Relaxed structures: Fm-3m Pt(111) on P21/c PrCuS2(001)

14 cells of Pt(111) on 2 of PrCuS2(001), with [2-31] along [010]; the film is strained by +2.4% and −1.9% in the plane and −0.2% along its normal. The learned potential PET-MAD placed the film on the substrate, for up to three pairs of terminations. DFT then relaxed up to 6 Å on each side of the interface, with the rest of the substrate held and the rest of the film rigid, and the same atoms of each slab alone.

The interface (Cu28Pr28Pt84S56), relaxed in r2SCAN+rVV10:
196
Lattice="0 7.2203 0 -13.0625 0 0 0 0 50.4" pbc="T T F"
S -10.434 5.125 6.876
S -3.903 5.125 6.876
Pr -11.128 0.252 8.213
Pr -4.597 0.252 8.213
Cu -12.073 4.703 8.417
Cu -5.542 4.703 8.417
S -7.2 6.454 8.479
S -0.669 6.454 8.479
S -12.798 2.618 8.653
S -6.266 2.618 8.653
Pr -8.724 4.123 8.853
Pr -2.193 4.123 8.853
Cu -7.409 1.13 9.967
Cu -0.878 1.13 9.967
S -9.632 1.678 10.126
S -3.101 1.678 10.126
S -10.799 5.592 10.308
S -4.268 5.592 10.308
Cu -13.059 6.055 10.692
Cu -6.528 6.055 10.692
Pr -11.669 3.195 11.611
Pr -5.138 3.195 11.611
S -7.748 4.441 11.841
S -1.216 4.441 11.841
S -6.651 0.831 12.19
S -0.12 0.831 12.19
Pr -9.252 6.864 12.347
Pr -2.721 6.864 12.347
Cu -7.88 2.469 13.306
Cu -1.349 2.469 13.306
S -10.113 1.984 13.692
S -3.582 1.984 13.692
S -11.271 5.236 13.706
S -4.74 5.236 13.706
Cu -6.973 4.751 14.091
Cu -0.441 4.751 14.091
Pr -12.126 0.377 15.043
Pr -5.595 0.377 15.043
S -8.213 6.391 15.228
S -1.682 6.391 15.228
S -7.114 2.781 15.567
S -0.583 2.781 15.567
Pr -9.732 3.987 15.752
Pr -3.201 3.987 15.752
Cu -8.354 1.141 16.703
Cu -1.823 1.141 16.703
S -10.587 1.626 17.089
S -4.056 1.626 17.089
S -11.745 5.594 17.103
S -5.214 5.594 17.103
Cu -7.447 6.079 17.488
Cu -0.915 6.079 17.488
Pr -12.6 3.233 18.44
Pr -6.069 3.233 18.44
S -8.687 4.439 18.625
S -2.156 4.439 18.625
S -7.588 0.829 18.964
S -1.057 0.829 18.964
Pr -10.206 6.843 19.149
Pr -3.675 6.843 19.149
Cu -8.828 2.469 20.101
Cu -2.297 2.469 20.101
S -11.061 1.984 20.486
S -4.53 1.984 20.486
S -12.219 5.236 20.5
S -5.688 5.236 20.5
Cu -7.921 4.751 20.885
Cu -1.389 4.751 20.885
Pr -6.543 0.377 21.837
Pr -0.012 0.377 21.837
S -9.161 6.391 22.022
S -2.63 6.391 22.022
S -8.062 2.781 22.361
S -1.531 2.781 22.361
Pr -10.68 3.987 22.546
Pr -4.149 3.987 22.546
Cu -9.303 1.141 23.498
Cu -2.771 1.141 23.498
S -11.535 1.626 23.883
S -5.004 1.626 23.883
S -12.693 5.594 23.897
S -6.162 5.594 23.897
Cu -8.395 6.079 24.282
Cu -1.864 6.079 24.282
Pr -6.988 3.243 25.285
Pr -0.456 3.255 25.279
S -9.623 4.433 25.352
S -3.085 4.438 25.402
S -8.509 0.818 25.712
S -1.994 0.835 25.717
Pr -4.614 6.847 25.942
Pr -11.133 6.838 25.961
Cu -9.813 2.48 26.782
Cu -3.208 2.476 26.905
S -12.015 1.989 27.341
S -5.443 1.985 27.37
S -6.592 5.233 27.418
S -0.061 5.229 27.457
Cu -8.838 4.829 27.589
Cu -2.295 4.779 27.668
Pr -1.042 0.423 28.498
Pr -7.512 0.387 28.561
S -10.06 6.406 28.678
S -3.589 6.391 28.677
S -8.946 2.85 28.864
S -2.422 2.822 29.065
Pr -11.438 4.026 29.479
Pr -4.963 4.028 29.481
Cu -3.438 0.957 30.14
Cu -9.907 1.236 30.133
S -12.264 0.938 30.656
S -6.63 1.911 30.807
Pt -8.102 0.759 32.042
Pt -7.057 3.661 32.148
Pt -8.982 5.475 32.112
Pt -6.033 6.104 32.081
Pt -3.264 6.533 32.138
Pt -0.618 7.005 32.052
Pt -4.961 1.396 32.18
Pt -2.308 1.971 32.236
Pt -12.684 2.574 32.17
Pt -9.882 2.966 32.204
Pt -1.488 4.511 32.152
Pt -11.732 5.04 32.189
Pt -10.766 0.296 32.296
Pt -4.19 4.036 32.256
Pt -6.427 0.444 34.419
Pt -8.262 2.489 34.439
Pt -7.341 5.083 34.404
Pt -1.729 6.121 34.448
Pt -9.196 7.138 34.429
Pt -3.622 0.954 34.482
Pt -0.81 1.447 34.494
Pt -11.074 1.979 34.516
Pt -5.491 3.019 34.477
Pt -2.663 3.533 34.525
Pt -12.953 4.012 34.459
Pt -10.143 4.558 34.478
Pt -4.556 5.618 34.481
Pt -12.026 6.614 34.519
Pt -2.049 0.449 36.726
Pt -12.305 0.974 36.736
Pt -9.488 1.486 36.718
Pt -6.712 2.005 36.709
Pt -3.916 2.527 36.727
Pt -1.104 3.037 36.741
Pt -11.366 3.568 36.721
Pt -8.562 4.069 36.708
Pt -5.791 4.599 36.713
Pt -2.99 5.109 36.719
Pt -0.187 5.611 36.716
Pt -10.415 6.139 36.72
Pt -7.643 6.646 36.695
Pt -4.857 7.177 36.716
Pt -10.737 0.478 38.948
Pt -7.938 0.994 38.948
Pt -5.139 1.51 38.948
Pt -2.34 2.025 38.948
Pt -12.603 2.541 38.948
Pt -9.804 3.057 38.948
Pt -7.005 3.573 38.948
Pt -4.206 4.088 38.948
Pt -1.407 4.604 38.948
Pt -11.67 5.12 38.948
Pt -8.871 5.636 38.948
Pt -6.072 6.151 38.948
Pt -3.273 6.667 38.948
Pt -0.474 7.183 38.948
Pt -6.39 0.492 41.189
Pt -3.591 1.008 41.189
Pt -0.791 1.523 41.189
Pt -11.055 2.039 41.189
Pt -8.256 2.555 41.189
Pt -5.457 3.071 41.189
Pt -2.658 3.586 41.189
Pt -12.921 4.102 41.189
Pt -10.122 4.618 41.189
Pt -7.323 5.134 41.189
Pt -4.524 5.649 41.189
Pt -1.724 6.165 41.189
Pt -11.988 6.681 41.189
Pt -9.189 7.196 41.189
Pt -2.039 0.507 43.471
Pt -12.303 1.023 43.471
Pt -9.504 1.539 43.471
Pt -6.705 2.054 43.471
Pt -3.906 2.57 43.471
Pt -1.106 3.086 43.471
Pt -11.37 3.601 43.471
Pt -8.571 4.117 43.471
Pt -5.772 4.633 43.471
Pt -2.973 5.149 43.471
Pt -0.173 5.664 43.471
Pt -10.437 6.18 43.471
Pt -7.638 6.696 43.471
Pt -4.839 7.212 43.471

The strained slab of Fm-3m Pt(111) alone (Pt84), relaxed in r2SCAN+rVV10:
84
Lattice="0 7.2203 0 -13.0625 0 0 0 0 25.6" pbc="T T F"
Pt -10.776 0.427 7.211
Pt -7.977 0.943 7.211
Pt -5.177 1.459 7.211
Pt -2.379 1.974 7.211
Pt -12.643 2.49 7.211
Pt -9.842 3.006 7.211
Pt -7.044 3.522 7.211
Pt -4.245 4.037 7.211
Pt -1.446 4.553 7.211
Pt -11.709 5.069 7.211
Pt -8.91 5.585 7.211
Pt -6.111 6.1 7.211
Pt -3.312 6.616 7.211
Pt -0.513 7.132 7.211
Pt -6.441 0.456 9.478
Pt -3.642 0.971 9.479
Pt -0.843 1.487 9.479
Pt -11.106 2.003 9.478
Pt -8.307 2.519 9.479
Pt -5.508 3.034 9.479
Pt -2.709 3.55 9.478
Pt -12.972 4.066 9.479
Pt -10.173 4.582 9.479
Pt -7.374 5.097 9.478
Pt -4.575 5.613 9.479
Pt -1.776 6.129 9.479
Pt -12.039 6.645 9.479
Pt -9.24 7.16 9.478
Pt -2.091 0.48 11.7
Pt -12.354 0.996 11.7
Pt -9.555 1.511 11.7
Pt -6.756 2.027 11.7
Pt -3.957 2.543 11.7
Pt -1.158 3.058 11.7
Pt -11.421 3.574 11.7
Pt -8.622 4.09 11.7
Pt -5.823 4.606 11.7
Pt -3.024 5.121 11.7
Pt -0.224 5.637 11.7
Pt -10.488 6.153 11.7
Pt -7.689 6.669 11.7
Pt -4.89 7.184 11.7
Pt -10.789 0.497 13.92
Pt -7.99 1.013 13.92
Pt -5.191 1.529 13.92
Pt -2.391 2.045 13.92
Pt -12.655 2.56 13.92
Pt -9.856 3.076 13.92
Pt -7.057 3.592 13.92
Pt -4.258 4.108 13.92
Pt -1.458 4.623 13.92
Pt -11.722 5.139 13.92
Pt -8.923 5.655 13.92
Pt -6.124 6.171 13.92
Pt -3.324 6.686 13.92
Pt -0.525 7.202 13.92
Pt -6.441 0.511 16.162
Pt -3.642 1.027 16.162
Pt -0.843 1.543 16.162
Pt -11.106 2.058 16.162
Pt -8.307 2.574 16.162
Pt -5.508 3.09 16.162
Pt -2.709 3.606 16.162
Pt -12.972 4.121 16.162
Pt -10.173 4.637 16.162
Pt -7.374 5.153 16.162
Pt -4.575 5.669 16.162
Pt -1.776 6.184 16.162
Pt -12.039 6.7 16.162
Pt -9.24 7.216 16.162
Pt -4.89 0.011 18.443
Pt -2.091 0.526 18.443
Pt -12.354 1.042 18.443
Pt -9.555 1.558 18.443
Pt -6.756 2.074 18.443
Pt -3.957 2.589 18.443
Pt -1.158 3.105 18.443
Pt -11.421 3.621 18.443
Pt -8.622 4.137 18.443
Pt -5.823 4.652 18.443
Pt -3.024 5.168 18.443
Pt -0.225 5.684 18.443
Pt -10.488 6.199 18.443
Pt -7.689 6.715 18.443
